Relaxed crystal structures

KMgVO4 (I-4), relaxed in r2SCAN:
{"group": "I-4", "cell": {"a": 5.581, "c": 7.784}, "sites": [["V", "2a", 0, 0, 0], ["K", "2b", 0, 0, 0.5], ["Mg", "2c", 0, 0.5, 0.25], ["O", "8g", 0.1144, 0.2252, 0.1243]]}

Li3VO4 (P63mc), relaxed in r2SCAN:
{"group": "P6_3mc", "cell": {"a": 6.254, "c": 4.934}, "sites": [["V", "2b", "1/3", "2/3", 0], ["Li", "6c", 0.8329, 0.1671, 0.9918], ["O", "2b", "1/3", "2/3", 0.3456], ["O", "6c", 0.1827, 0.8173, 0.891]]}

K2LiVO4 (I-4), relaxed in r2SCAN:
{"group": "I-4", "cell": {"a": 5.688, "c": 7.414}, "sites": [["V", "2a", 0, 0, 0], ["K", "2b", 0, 0, 0.5], ["Li", "2c", 0, 0.5, 0.25], ["K", "2d", 0, 0.5, 0.75], ["O", "8g", 0.1214, 0.2187, 0.1292]]}
